Relaxed structures from a DFT study of SiH3(NiPr2) adsorbed on hydroxylated rutile SnO2(110), with 4.7 terminal OH and 4.7 bridging OH per nm²

They can include metastable forms and reference structures, such as a clean host or a free molecule. Learned potentials proposed many of the starting structures, and made any amorphous part.

A slab (C6H41NO108SiSn48), relaxed in r2SCAN+rVV10 with the first 90 atoms held:
205
Lattice="11.7086 0 0 4.0184 10.9974 0 0 0 36" pbc="T T F"
H 0.828 0.143 5.003
H 3.453 1.976 5.006
H 6.062 3.806 5
H 8.692 5.643 5.003
H 11.317 7.475 5.007
H 13.927 9.304 5.001
O 2.922 1.295 5.444
O 5.537 3.125 5.444
O 8.164 4.962 5.444
O 10.786 6.794 5.445
O 13.402 8.622 5.445
O 4.319 10.459 5.444
H 6.565 1.755 5.693
H 9.187 3.588 5.692
H 11.807 5.422 5.694
H 2.718 7.256 5.695
H 5.341 9.089 5.694
H 7.963 10.921 5.693
O 7.095 1.01 6.107
O 9.716 2.843 6.107
O 12.337 4.676 6.109
O 3.249 6.51 6.108
O 5.871 8.343 6.108
O 8.492 10.176 6.108
O 9.669 0.12 7.24
O 12.29 1.953 7.241
O 3.202 3.786 7.242
O 5.824 5.619 7.24
O 8.445 7.452 7.241
O 11.066 9.284 7.242
Sn 2.659 1.777 7.392
Sn 5.279 3.61 7.392
Sn 7.901 5.443 7.391
Sn 10.522 7.275 7.392
Sn 13.143 9.109 7.392
Sn 4.056 10.942 7.392
Sn 8.5 1.793 7.465
Sn 11.122 3.626 7.466
Sn 2.034 5.459 7.466
Sn 4.655 7.292 7.465
Sn 7.277 9.125 7.465
Sn 9.898 10.958 7.466
O 4.719 1.633 7.638
O 7.339 3.466 7.635
O 9.961 5.299 7.638
O 12.582 7.132 7.638
O 3.494 8.965 7.635
O 6.116 10.798 7.637
O 7.262 0.776 8.745
O 9.883 2.609 8.745
O 12.504 4.442 8.746
O 3.417 6.274 8.745
O 6.038 8.107 8.745
O 8.659 9.94 8.746
O 11.658 0.071 9.449
O 2.571 1.904 9.449
O 5.192 3.738 9.449
O 7.813 5.571 9.449
O 10.434 7.403 9.45
O 13.056 9.236 9.45
Sn 1.314 0.911 10.747
O 5.114 1.058 10.712
Sn 3.936 2.744 10.747
O 7.735 2.891 10.712
Sn 6.556 4.577 10.747
O 10.356 4.724 10.713
Sn 9.178 6.41 10.747
O 12.977 6.557 10.713
Sn 11.799 8.243 10.747
O 3.89 8.39 10.713
Sn 14.42 10.076 10.748
O 6.511 10.223 10.714
Sn 7.173 0.904 10.802
Sn 9.794 2.737 10.802
Sn 12.415 4.57 10.802
Sn 3.328 6.403 10.802
Sn 5.949 8.236 10.802
Sn 8.57 10.069 10.803
O 9.226 0.759 10.857
O 11.847 2.592 10.857
O 2.76 4.425 10.857
O 5.381 6.258 10.858
O 8.002 8.091 10.858
O 10.623 9.924 10.857
O 2.657 1.782 12.054
O 5.278 3.615 12.054
O 7.899 5.448 12.054
O 10.52 7.28 12.055
O 13.141 9.114 12.055
O 4.054 10.947 12.054
O 7.123 0.977 12.847
O 9.743 2.809 12.847
O 12.366 4.642 12.847
O 3.279 6.474 12.85
O 5.899 8.307 12.849
O 8.519 10.139 12.848
O 9.642 0.164 14.042
O 12.261 1.996 14.044
O 3.176 3.831 14.044
O 5.797 5.662 14.042
O 8.417 7.495 14.046
O 11.041 9.329 14.045
Sn 11.694 0.018 14.103
Sn 2.607 1.852 14.098
Sn 5.229 3.685 14.098
Sn 7.849 5.517 14.099
Sn 10.471 7.351 14.099
Sn 13.094 9.184 14.102
Sn 5.845 0.012 14.151
O 4.666 1.698 14.19
Sn 8.467 1.845 14.155
O 7.288 3.53 14.19
Sn 11.087 3.678 14.151
O 9.909 5.364 14.193
Sn 13.71 5.513 14.157
O 12.531 7.197 14.188
Sn 4.622 7.343 14.156
O 3.444 9.029 14.194
Sn 7.24 9.176 14.16
O 6.063 10.862 14.188
O 12.453 4.511 15.448
O 8.613 10.012 15.448
O 7.213 0.848 15.451
O 9.832 2.684 15.453
O 3.367 6.355 15.459
O 5.985 8.174 15.458
O 11.6 0.144 16.162
O 2.516 1.982 16.151
O 5.139 3.816 16.153
O 7.76 5.64 16.156
O 10.385 7.477 16.153
O 13.012 9.309 16.16
O 12.917 6.615 17.242
O 6.457 10.285 17.222
O 5.067 1.121 17.255
O 7.686 2.951 17.267
O 10.307 4.783 17.271
O 3.85 8.453 17.307
Sn 1.284 0.956 17.433
Sn 3.901 2.791 17.428
Sn 6.522 4.622 17.434
Sn 9.148 6.456 17.428
Sn 11.766 8.292 17.434
Sn 7.123 0.974 17.507
Sn 9.746 2.805 17.51
Sn 12.368 4.639 17.501
Sn 3.272 6.478 17.519
Sn 5.906 8.306 17.52
Sn 8.516 10.143 17.502
Sn 14.388 10.122 17.451
O 7.986 8.128 17.644
O 9.199 0.799 17.668
O 11.822 2.632 17.663
O 2.735 4.465 17.656
O 5.352 6.299 17.688
O 10.594 9.965 17.667
O 2.69 1.741 18.787
O 5.311 3.561 18.785
O 7.929 5.406 18.794
O 10.549 7.24 18.794
O 13.167 9.069 18.797
O 4.086 10.915 18.802
H 3.229 0.988 19.188
H 5.84 2.813 19.198
H 8.461 4.659 19.203
H 11.079 6.496 19.204
H 13.693 8.307 19.203
H 4.612 10.186 19.241
O 5.771 8.887 19.445
O 8.208 10.623 19.442
O 6.862 1.456 19.459
O 9.481 3.287 19.46
O 12.123 5.125 19.456
O 2.9 6.924 19.456
H 2.292 6.255 19.81
H 7.561 9.984 19.791
H 6.344 0.771 19.905
H 8.947 2.605 19.892
H 11.608 4.44 19.904
H 5.7 8.218 20.154
H 5.302 5.883 20.283
H 7.94 7.371 20.555
H 4.292 4.794 21.227
C 5.127 5.495 21.285
C 8.2 7.762 21.539
H 8.267 8.851 21.475
H 6.006 4.928 21.6
H 3.983 9.511 21.723
H 9.194 7.391 21.801
H 3.86 7.077 21.895
H 6.25 10.305 22.139
C 4.794 6.628 22.249
N 5.8 7.717 22.177
Si 5.215 9.314 22.525
H 7.19 6.246 22.635
C 7.176 7.337 22.585
H 3.766 5.36 23.668
C 4.569 6.099 23.665
C 7.564 7.868 23.965
H 7.627 8.96 23.961
H 4.868 9.567 23.954
H 5.466 5.608 24.051
H 8.546 7.489 24.255
H 4.295 6.901 24.353
H 6.842 7.572 24.727

A slab (C6H41NO108SiSn48), relaxed in r2SCAN+rVV10 with the first 90 atoms held:
205
Lattice="11.7086 0 0 4.0184 10.9974 0 0 0 36" pbc="T T F"
H 0.828 0.143 5.003
H 3.453 1.976 5.006
H 6.062 3.806 5
H 8.692 5.643 5.003
H 11.317 7.475 5.007
H 13.927 9.304 5.001
O 2.922 1.295 5.444
O 5.537 3.125 5.444
O 8.164 4.962 5.444
O 10.786 6.794 5.445
O 13.402 8.622 5.445
O 4.319 10.459 5.444
H 6.565 1.755 5.693
H 9.187 3.588 5.692
H 11.807 5.422 5.694
H 2.718 7.256 5.695
H 5.341 9.089 5.694
H 7.963 10.921 5.693
O 7.095 1.01 6.107
O 9.716 2.843 6.107
O 12.337 4.676 6.109
O 3.249 6.51 6.108
O 5.871 8.343 6.108
O 8.492 10.176 6.108
O 9.669 0.12 7.24
O 12.29 1.953 7.241
O 3.202 3.786 7.242
O 5.824 5.619 7.24
O 8.445 7.452 7.241
O 11.066 9.284 7.242
Sn 2.659 1.777 7.392
Sn 5.279 3.61 7.392
Sn 7.901 5.443 7.391
Sn 10.522 7.275 7.392
Sn 13.143 9.109 7.392
Sn 4.056 10.942 7.392
Sn 8.5 1.793 7.465
Sn 11.122 3.626 7.466
Sn 2.034 5.459 7.466
Sn 4.655 7.292 7.465
Sn 7.277 9.125 7.465
Sn 9.898 10.958 7.466
O 4.719 1.633 7.638
O 7.339 3.466 7.635
O 9.961 5.299 7.638
O 12.582 7.132 7.638
O 3.494 8.965 7.635
O 6.116 10.798 7.637
O 7.262 0.776 8.745
O 9.883 2.609 8.745
O 12.504 4.442 8.746
O 3.417 6.274 8.745
O 6.038 8.107 8.745
O 8.659 9.94 8.746
O 11.658 0.071 9.449
O 2.571 1.904 9.449
O 5.192 3.738 9.449
O 7.813 5.571 9.449
O 10.434 7.403 9.45
O 13.056 9.236 9.45
Sn 1.314 0.911 10.747
O 5.114 1.058 10.712
Sn 3.936 2.744 10.747
O 7.735 2.891 10.712
Sn 6.556 4.577 10.747
O 10.356 4.724 10.713
Sn 9.178 6.41 10.747
O 12.977 6.557 10.713
Sn 11.799 8.243 10.747
O 3.89 8.39 10.713
Sn 14.42 10.076 10.748
O 6.511 10.223 10.714
Sn 7.173 0.904 10.802
Sn 9.794 2.737 10.802
Sn 12.415 4.57 10.802
Sn 3.328 6.403 10.802
Sn 5.949 8.236 10.802
Sn 8.57 10.069 10.803
O 9.226 0.759 10.857
O 11.847 2.592 10.857
O 2.76 4.425 10.857
O 5.381 6.258 10.858
O 8.002 8.091 10.858
O 10.623 9.924 10.857
O 2.657 1.782 12.054
O 5.278 3.615 12.054
O 7.899 5.448 12.054
O 10.52 7.28 12.055
O 13.141 9.114 12.055
O 4.054 10.947 12.054
O 7.123 0.977 12.847
O 9.743 2.809 12.847
O 12.367 4.643 12.847
O 3.279 6.475 12.85
O 5.9 8.307 12.849
O 8.519 10.139 12.848
O 9.643 0.165 14.043
O 12.262 1.996 14.044
O 3.177 3.832 14.045
O 5.797 5.662 14.043
O 8.418 7.496 14.046
O 11.042 9.33 14.045
Sn 11.695 0.018 14.102
Sn 2.607 1.853 14.098
Sn 5.229 3.685 14.1
Sn 7.85 5.518 14.098
Sn 10.472 7.352 14.098
Sn 13.094 9.184 14.102
Sn 5.846 0.013 14.152
O 4.667 1.699 14.19
Sn 8.467 1.845 14.155
O 7.288 3.53 14.19
Sn 11.088 3.678 14.15
O 9.909 5.364 14.192
Sn 13.711 5.513 14.158
O 12.531 7.197 14.188
Sn 4.623 7.343 14.156
O 3.444 9.03 14.194
Sn 7.241 9.176 14.159
O 6.063 10.863 14.189
O 12.454 4.51 15.447
O 8.614 10.014 15.449
O 7.213 0.849 15.452
O 9.832 2.683 15.452
O 3.368 6.355 15.46
O 5.985 8.175 15.457
O 11.601 0.143 16.162
O 2.519 1.982 16.152
O 5.142 3.815 16.156
O 7.759 5.641 16.155
O 10.386 7.48 16.152
O 13.012 9.311 16.16
O 12.919 6.615 17.239
O 6.459 10.286 17.225
O 5.067 1.122 17.263
O 7.685 2.952 17.269
O 10.309 4.783 17.265
O 3.85 8.452 17.31
Sn 1.285 0.957 17.432
Sn 3.902 2.793 17.432
Sn 6.523 4.626 17.437
Sn 9.151 6.457 17.424
Sn 11.768 8.293 17.434
Sn 7.124 0.975 17.509
Sn 9.747 2.806 17.509
Sn 12.368 4.64 17.499
Sn 3.274 6.476 17.521
Sn 5.906 8.307 17.519
Sn 8.518 10.143 17.503
Sn 14.389 10.123 17.451
O 7.986 8.127 17.645
O 9.201 0.8 17.669
O 11.823 2.633 17.662
O 2.734 4.464 17.653
O 5.355 6.301 17.69
O 10.595 9.966 17.668
O 2.69 1.739 18.789
O 5.308 3.572 18.793
O 7.942 5.404 18.788
O 10.551 7.24 18.791
O 13.169 9.069 18.799
O 4.086 10.918 18.802
H 3.227 0.987 19.191
H 5.837 2.827 19.206
H 8.474 4.654 19.197
H 11.081 6.495 19.203
H 13.693 8.309 19.207
H 4.615 10.192 19.241
O 5.772 8.893 19.445
O 8.212 10.607 19.449
O 6.865 1.457 19.461
O 9.482 3.292 19.459
O 12.121 5.129 19.453
O 2.901 6.911 19.457
H 2.284 6.249 19.808
H 7.557 9.968 19.782
H 6.348 0.771 19.906
H 8.945 2.612 19.891
H 11.611 4.442 19.905
H 5.678 8.228 20.152
H 7.971 7.7 20.419
H 6.332 5.808 20.629
H 4.597 5.983 20.915
C 5.543 5.681 21.371
C 8.325 7.75 21.45
H 9.289 8.262 21.449
H 5.48 4.618 21.622
H 8.491 6.728 21.8
H 3.432 8.567 21.843
H 5.083 10.35 21.889
H 7.27 9.527 21.958
N 5.966 7.954 22.254
C 7.339 8.502 22.341
Si 4.66 9.069 22.506
C 5.831 6.52 22.61
H 6.795 6.203 23.021
H 3.784 6.547 23.346
C 4.785 6.277 23.694
C 7.849 8.585 23.78
H 8.836 9.051 23.809
H 4.319 9.349 23.931
H 4.758 5.217 23.955
H 7.941 7.592 24.226
H 7.174 9.176 24.402
H 5.003 6.848 24.597

A slab (C6H41NO108SiSn48), relaxed in r2SCAN+rVV10 with the first 90 atoms held:
205
Lattice="11.7086 0 0 4.0184 10.9974 0 0 0 36" pbc="T T F"
H 0.828 0.143 5.003
H 3.453 1.976 5.006
H 6.062 3.806 5
H 8.692 5.643 5.003
H 11.317 7.475 5.007
H 13.927 9.304 5.001
O 2.922 1.295 5.444
O 5.537 3.125 5.444
O 8.164 4.962 5.444
O 10.786 6.794 5.445
O 13.402 8.622 5.445
O 4.319 10.459 5.444
H 6.565 1.755 5.693
H 9.187 3.588 5.692
H 11.807 5.422 5.694
H 2.718 7.256 5.695
H 5.341 9.089 5.694
H 7.963 10.921 5.693
O 7.095 1.01 6.107
O 9.716 2.843 6.107
O 12.337 4.676 6.109
O 3.249 6.51 6.108
O 5.871 8.343 6.108
O 8.492 10.176 6.108
O 9.669 0.12 7.24
O 12.29 1.953 7.241
O 3.202 3.786 7.242
O 5.824 5.619 7.24
O 8.445 7.452 7.241
O 11.066 9.284 7.242
Sn 2.659 1.777 7.392
Sn 5.279 3.61 7.392
Sn 7.901 5.443 7.391
Sn 10.522 7.275 7.392
Sn 13.143 9.109 7.392
Sn 4.056 10.942 7.392
Sn 8.5 1.793 7.465
Sn 11.122 3.626 7.466
Sn 2.034 5.459 7.466
Sn 4.655 7.292 7.465
Sn 7.277 9.125 7.465
Sn 9.898 10.958 7.466
O 4.719 1.633 7.638
O 7.339 3.466 7.635
O 9.961 5.299 7.638
O 12.582 7.132 7.638
O 3.494 8.965 7.635
O 6.116 10.798 7.637
O 7.262 0.776 8.745
O 9.883 2.609 8.745
O 12.504 4.442 8.746
O 3.417 6.274 8.745
O 6.038 8.107 8.745
O 8.659 9.94 8.746
O 11.658 0.071 9.449
O 2.571 1.904 9.449
O 5.192 3.738 9.449
O 7.813 5.571 9.449
O 10.434 7.403 9.45
O 13.056 9.236 9.45
Sn 1.314 0.911 10.747
O 5.114 1.058 10.712
Sn 3.936 2.744 10.747
O 7.735 2.891 10.712
Sn 6.556 4.577 10.747
O 10.356 4.724 10.713
Sn 9.178 6.41 10.747
O 12.977 6.557 10.713
Sn 11.799 8.243 10.747
O 3.89 8.39 10.713
Sn 14.42 10.076 10.748
O 6.511 10.223 10.714
Sn 7.173 0.904 10.802
Sn 9.794 2.737 10.802
Sn 12.415 4.57 10.802
Sn 3.328 6.403 10.802
Sn 5.949 8.236 10.802
Sn 8.57 10.069 10.803
O 9.226 0.759 10.857
O 11.847 2.592 10.857
O 2.76 4.425 10.857
O 5.381 6.258 10.858
O 8.002 8.091 10.858
O 10.623 9.924 10.857
O 2.657 1.782 12.054
O 5.278 3.615 12.054
O 7.899 5.448 12.054
O 10.52 7.28 12.055
O 13.141 9.114 12.055
O 4.054 10.947 12.054
O 7.122 0.975 12.849
O 9.744 2.808 12.848
O 12.365 4.642 12.848
O 3.278 6.475 12.848
O 5.899 8.307 12.849
O 8.52 10.14 12.85
O 9.642 0.164 14.045
O 12.264 1.997 14.045
O 3.175 3.83 14.045
O 5.796 5.662 14.045
O 8.418 7.496 14.046
O 11.039 9.329 14.045
Sn 11.695 0.019 14.1
Sn 2.608 1.852 14.101
Sn 5.228 3.684 14.1
Sn 7.849 5.518 14.098
Sn 10.471 7.351 14.099
Sn 13.092 9.184 14.099
Sn 5.845 0.012 14.156
O 4.667 1.698 14.192
Sn 8.466 1.845 14.155
O 7.287 3.531 14.191
Sn 11.087 3.678 14.154
O 9.909 5.364 14.192
Sn 13.709 5.511 14.154
O 12.53 7.197 14.193
Sn 4.621 7.344 14.155
O 3.443 9.03 14.191
Sn 7.243 9.177 14.156
O 6.064 10.863 14.192
O 7.21 0.849 15.454
O 9.833 2.681 15.451
O 12.453 4.516 15.453
O 3.365 6.347 15.453
O 5.988 8.181 15.453
O 8.609 10.014 15.457
O 11.608 0.147 16.157
O 2.52 1.978 16.16
O 5.138 3.81 16.157
O 7.76 5.644 16.154
O 10.383 7.479 16.155
O 13.004 9.311 16.155
O 5.064 1.118 17.274
O 7.685 2.954 17.259
O 10.305 4.785 17.262
O 12.928 6.618 17.272
O 3.838 8.45 17.26
O 6.461 10.283 17.268
Sn 1.282 0.959 17.439
Sn 3.903 2.792 17.44
Sn 6.522 4.625 17.434
Sn 9.143 6.457 17.43
Sn 11.768 8.292 17.432
Sn 14.389 10.125 17.434
Sn 7.124 0.977 17.511
Sn 9.744 2.807 17.507
Sn 12.365 4.64 17.51
Sn 3.28 6.473 17.51
Sn 5.898 8.307 17.509
Sn 8.521 10.139 17.515
O 9.201 0.8 17.662
O 11.821 2.633 17.666
O 2.732 4.465 17.67
O 5.356 6.298 17.66
O 7.976 8.13 17.67
O 10.6 9.964 17.673
O 2.688 1.74 18.798
O 5.308 3.578 18.795
O 7.931 5.406 18.793
O 10.557 7.231 18.787
O 13.173 9.076 18.793
O 4.084 10.905 18.796
H 3.216 0.994 19.214
H 5.841 2.834 19.209
H 8.464 4.652 19.194
H 11.087 6.473 19.19
H 13.702 8.333 19.21
H 4.615 10.156 19.206
O 6.882 1.488 19.455
O 9.476 3.295 19.455
O 12.085 5.127 19.458
O 3.035 6.967 19.458
O 5.623 8.784 19.457
O 8.261 10.611 19.464
H 6.402 0.799 19.935
H 8.93 2.622 19.887
H 11.539 4.455 19.892
H 2.52 6.291 19.92
H 5.079 8.108 19.886
H 7.741 9.925 19.907
H 10.835 9.675 20.73
H 10.002 7.823 21.045
H 12.224 7.456 21.085
H 7.583 7.597 21.141
H 9.106 5.539 21.254
H 12.194 10.567 21.405
H 13.53 8.45 21.736
C 11.278 10.031 21.664
H 10.691 5.66 22.042
C 9.571 7.522 22.001
C 12.614 7.915 21.997
C 8.12 7.997 22.005
H 8.081 9.088 21.975
C 9.653 5.998 22.08
H 10.581 10.727 22.135
C 11.586 8.87 22.608
H 12.867 7.115 22.696
H 7.599 7.67 22.907
H 9.21 5.629 23.01
N 10.363 8.185 23.048
H 12.034 9.299 23.513
Si 10.213 7.794 24.715
H 8.813 7.398 25.004
H 11.091 6.678 25.179
H 10.584 8.993 25.508

A slab (C6H41NO108SiSn48), relaxed in r2SCAN+rVV10 with the first 90 atoms held:
205
Lattice="11.7086 0 0 4.0184 10.9974 0 0 0 36" pbc="T T F"
H 0.828 0.143 5.003
H 3.453 1.976 5.006
H 6.062 3.806 5
H 8.692 5.643 5.003
H 11.317 7.475 5.007
H 13.927 9.304 5.001
O 2.922 1.295 5.444
O 5.537 3.125 5.444
O 8.164 4.962 5.444
O 10.786 6.794 5.445
O 13.402 8.622 5.445
O 4.319 10.459 5.444
H 6.565 1.755 5.693
H 9.187 3.588 5.692
H 11.807 5.422 5.694
H 2.718 7.256 5.695
H 5.341 9.089 5.694
H 7.963 10.921 5.693
O 7.095 1.01 6.107
O 9.716 2.843 6.107
O 12.337 4.676 6.109
O 3.249 6.51 6.108
O 5.871 8.343 6.108
O 8.492 10.176 6.108
O 9.669 0.12 7.24
O 12.29 1.953 7.241
O 3.202 3.786 7.242
O 5.824 5.619 7.24
O 8.445 7.452 7.241
O 11.066 9.284 7.242
Sn 2.659 1.777 7.392
Sn 5.279 3.61 7.392
Sn 7.901 5.443 7.391
Sn 10.522 7.275 7.392
Sn 13.143 9.109 7.392
Sn 4.056 10.942 7.392
Sn 8.5 1.793 7.465
Sn 11.122 3.626 7.466
Sn 2.034 5.459 7.466
Sn 4.655 7.292 7.465
Sn 7.277 9.125 7.465
Sn 9.898 10.958 7.466
O 4.719 1.633 7.638
O 7.339 3.466 7.635
O 9.961 5.299 7.638
O 12.582 7.132 7.638
O 3.494 8.965 7.635
O 6.116 10.798 7.637
O 7.262 0.776 8.745
O 9.883 2.609 8.745
O 12.504 4.442 8.746
O 3.417 6.274 8.745
O 6.038 8.107 8.745
O 8.659 9.94 8.746
O 11.658 0.071 9.449
O 2.571 1.904 9.449
O 5.192 3.738 9.449
O 7.813 5.571 9.449
O 10.434 7.403 9.45
O 13.056 9.236 9.45
Sn 1.314 0.911 10.747
O 5.114 1.058 10.712
Sn 3.936 2.744 10.747
O 7.735 2.891 10.712
Sn 6.556 4.577 10.747
O 10.356 4.724 10.713
Sn 9.178 6.41 10.747
O 12.977 6.557 10.713
Sn 11.799 8.243 10.747
O 3.89 8.39 10.713
Sn 14.42 10.076 10.748
O 6.511 10.223 10.714
Sn 7.173 0.904 10.802
Sn 9.794 2.737 10.802
Sn 12.415 4.57 10.802
Sn 3.328 6.403 10.802
Sn 5.949 8.236 10.802
Sn 8.57 10.069 10.803
O 9.226 0.759 10.857
O 11.847 2.592 10.857
O 2.76 4.425 10.857
O 5.381 6.258 10.858
O 8.002 8.091 10.858
O 10.623 9.924 10.857
O 2.657 1.782 12.054
O 5.278 3.615 12.054
O 7.899 5.448 12.054
O 10.52 7.28 12.055
O 13.141 9.114 12.055
O 4.054 10.947 12.054
O 7.128 0.976 12.857
O 9.752 2.806 12.868
O 12.359 4.624 12.86
O 3.285 6.47 12.851
O 5.913 8.304 12.863
O 8.517 10.13 12.862
Sn 5.846 0.011 14.137
Sn 11.697 0.011 14.104
O 9.645 0.163 14.098
Sn 2.608 1.844 14.094
Sn 8.474 1.846 14.15
O 12.258 1.993 14.114
Sn 5.237 3.678 14.099
O 3.182 3.828 14.111
Sn 7.855 5.51 14.101
Sn 13.704 5.505 14.125
O 5.8 5.659 14.104
Sn 4.632 7.347 14.135
Sn 10.475 7.345 14.096
O 8.415 7.492 14.116
Sn 13.098 9.179 14.099
O 11.044 9.328 14.104
O 4.67 1.698 14.24
O 7.29 3.526 14.242
Sn 11.082 3.674 14.178
O 9.91 5.36 14.235
O 12.536 7.194 14.23
O 3.446 9.023 14.232
Sn 7.239 9.173 14.174
O 6.062 10.857 14.231
O 3.367 6.358 15.445
O 7.207 0.871 15.469
O 9.797 2.703 15.522
O 12.45 4.542 15.483
O 5.952 8.19 15.515
O 8.601 10.039 15.477
O 11.613 0.106 16.211
O 2.53 1.943 16.184
O 5.18 3.79 16.228
O 7.779 5.6 16.211
O 10.41 7.442 16.186
O 13.038 9.291 16.204
O 5.097 1.128 17.396
Sn 3.9 2.769 17.426
O 10.324 4.787 17.398
Sn 3.298 6.434 17.438
O 12.967 6.625 17.405
Sn 11.767 8.288 17.442
O 6.469 10.281 17.371
Sn 7.14 0.935 17.486
Sn 1.282 0.95 17.465
O 7.657 2.912 17.549
Sn 6.538 4.624 17.487
Sn 12.378 4.625 17.515
Sn 9.154 6.458 17.46
O 3.818 8.406 17.522
Sn 8.527 10.119 17.502
Sn 14.387 10.123 17.492
Sn 9.764 2.797 17.572
Sn 5.913 8.3 17.569
O 11.845 2.629 17.719
O 2.753 4.453 17.696
O 7.99 8.12 17.697
O 10.602 9.956 17.671
O 9.187 0.794 17.784
O 5.338 6.283 17.813
O 2.707 1.741 18.851
O 5.255 3.616 18.929
O 7.937 5.413 18.885
O 10.549 7.267 18.851
O 13.099 9.138 18.878
O 4.083 10.917 18.877
H 3.236 0.996 19.238
H 8.487 4.682 19.27
H 11.068 6.543 19.275
H 4.603 10.198 19.314
H 13.564 8.458 19.392
O 12.282 5.131 19.529
O 8.385 10.573 19.505
O 9.636 3.278 19.555
O 5.802 8.785 19.556
O 6.711 0.862 19.697
O 2.741 6.564 19.679
H 5.913 0.26 19.77
H 13.653 5.932 19.781
H 7.87 9.882 19.947
H 11.849 4.429 20.034
H 6.414 1.691 20.127
H 9.379 2.502 20.065
H 5.625 8.009 20.098
H 3.444 6.258 20.27
Si 4.862 3.985 20.486
H 3.426 3.72 20.696
H 5.114 5.452 20.655
H 7.521 3.925 20.927
H 8.03 1.559 21.636
N 5.773 3.09 21.647
H 3.54 1.478 21.659
C 7.165 3.552 21.893
H 4.973 0.491 21.958
C 8.1 2.417 22.306
H 9.128 2.783 22.301
C 4.309 1.236 22.396
H 6.619 5.535 22.613
C 5.078 2.482 22.813
C 7.266 4.702 22.893
H 8.293 5.071 22.929
H 3.276 3.692 22.981
H 3.811 0.79 23.26
H 7.892 2.068 23.32
H 5.867 2.171 23.501
C 4.165 3.454 23.568
H 4.678 4.384 23.811
H 6.996 4.372 23.899
H 3.826 2.999 24.502

The free adsorbate (C6H17NSi), relaxed in r2SCAN+rVV10:
25
C6H17NSi
Si -0.855 2.05 -0.137
H 0.241 2.978 -0.512
H -1.356 2.492 1.2
H -1.989 2.189 -1.086
C -1.482 -1.334 1.102
C -1.294 -0.649 -0.253
C -0.992 -1.661 -1.356
N -0.297 0.43 -0.215
C 1.083 0.05 0.126
C 2.051 0.4 -1.001
C 1.538 0.651 1.455
H -0.571 -1.85 1.415
H -1.743 -0.605 1.87
H -2.279 -2.079 1.049
H -2.246 -0.168 -0.509
H -0.053 -2.186 -1.169
H -0.916 -1.161 -2.322
H -1.782 -2.412 -1.413
H 1.091 -1.038 0.24
H 2.079 1.48 -1.161
H 1.738 -0.071 -1.933
H 3.063 0.067 -0.763
H 0.854 0.38 2.26
H 2.54 0.304 1.717
H 1.576 1.742 1.394
